Relaxed structures from a DFT study of gaseous SiMe(vinyl); name: methyl(vinyl)silicon

They can include metastable forms and fragments. An ion may have rearranged or come apart. Learned potentials proposed many of the starting structures.

The neutral form of SiMe(vinyl) (3 C, 6 H and 1 Si atoms, singlet), relaxed in ωB97X-D3(BJ):
10
pbc="F F F"
Si 0.422 0.915 0.695
C -1.34 1.418 0.204
H -1.648 2.387 0.6
H -1.431 1.439 -0.89
H -2.047 0.655 0.556
C 1.627 -1.445 -0.094
C 0.497 -0.736 -0.195
H 2.469 -1.069 0.485
H 1.769 -2.411 -0.574
H -0.319 -1.153 -0.786

The cation of SiMe(vinyl) (3 C, 6 H and 1 Si atoms, charge +1, doublet), relaxed in ωB97X-D3(BJ):
10
pbc="F F F"
Si 0.33 0.79 0.088
C -1.282 1.657 0.258
H -1.182 2.731 0.412
H -1.857 1.464 -0.657
H -1.815 1.205 1.104
C 1.621 -1.585 -0.262
C 0.419 -0.997 -0.138
H 2.549 -1.022 -0.231
H 1.714 -2.659 -0.401
H -0.498 -1.583 -0.173

The anion of SiMe(vinyl) (3 C, 6 H and 1 Si atoms, charge -1, doublet), relaxed in ωB97X-D3(BJ):
10
pbc="F F F"
Si 1.067 0.572 1.16
C 1.498 -0.647 -0.303
H 2.559 -0.923 -0.275
H 1.296 -0.191 -1.282
H 0.909 -1.572 -0.245
C -1.542 0.3 -0.175
C -0.762 0.818 0.806
H -2.605 0.531 -0.264
H -1.139 -0.376 -0.925
H -1.281 1.487 1.502
